Relaxed crystal structures

Ti2GeO6 (I41/amd), relaxed in HSE06:
{"group": "I4_1/amd", "origin": 1, "cell": {"a": 3.711, "c": 28.873}, "sites": [["Ge", "4a", 0, 0, 0], ["Ti", "8e", 0, 0, 0.3324], ["O", "8e", 0, 0, 0.0651], ["O", "8e", 0, 0, 0.2636], ["O", "8e", 0, 0, 0.4015]]}

HfTi2O6 (C2/c), relaxed in HSE06:
{"group": "C2/c", "cell": {"a": 5.457, "b": 5.457, "c": 15.075, "beta": 100.52}, "sites": [["Hf", "4e", 0, 0.1238, 0.25], ["Ti", "8f", 0.3531, 0.1419, 0.923], ["O", "8f", 0.0714, 0.1257, 0.3957], ["O", "8f", 0.2699, 0.1256, 0.7894], ["O", "8f", 0.4021, 0.1251, 0.0533]]}

HgCdTi2O6 (R3), relaxed in HSE06:
{"group": "R3", "cell": {"a": 5.258, "c": 15.069}, "sites": [["Hg", "3a", 0, 0, 0.37], ["Cd", "3a", 0, 0, 0.6346], ["Ti", "3a", 0, 0, 0.151], ["Ti", "3a", 0, 0, 0.847], ["O", "9b", 0.3241, 0.0417, 0.2353], ["O", "9b", 0.6771, 0.9437, 0.7572]]}

Ti2GeO6 (Fddd), relaxed in HSE06:
{"group": "Fddd", "origin": 1, "cell": {"a": 5.272, "b": 15.815, "c": 9.546}, "sites": [["Ge", "8a", 0, 0, 0], ["Ti", "16f", 0, 0.3348, 0], ["O", "16g", 0, 0, 0.1958], ["O", "32h", 0.0002, 0.3329, 0.2079]]}

Ti2GeO6 (Pnnm), relaxed in HSE06:
{"group": "Pnnm", "cell": {"a": 13.61, "b": 4.533, "c": 2.912}, "sites": [["Ge", "2a", 0, 0, 0], ["Ti", "4g", 0.3363, 0.0017, 0], ["O", "4g", 0.0985, 0.2934, 0], ["O", "4g", 0.4369, 0.3081, 0], ["O", "4g", 0.7705, 0.3141, 0]]}
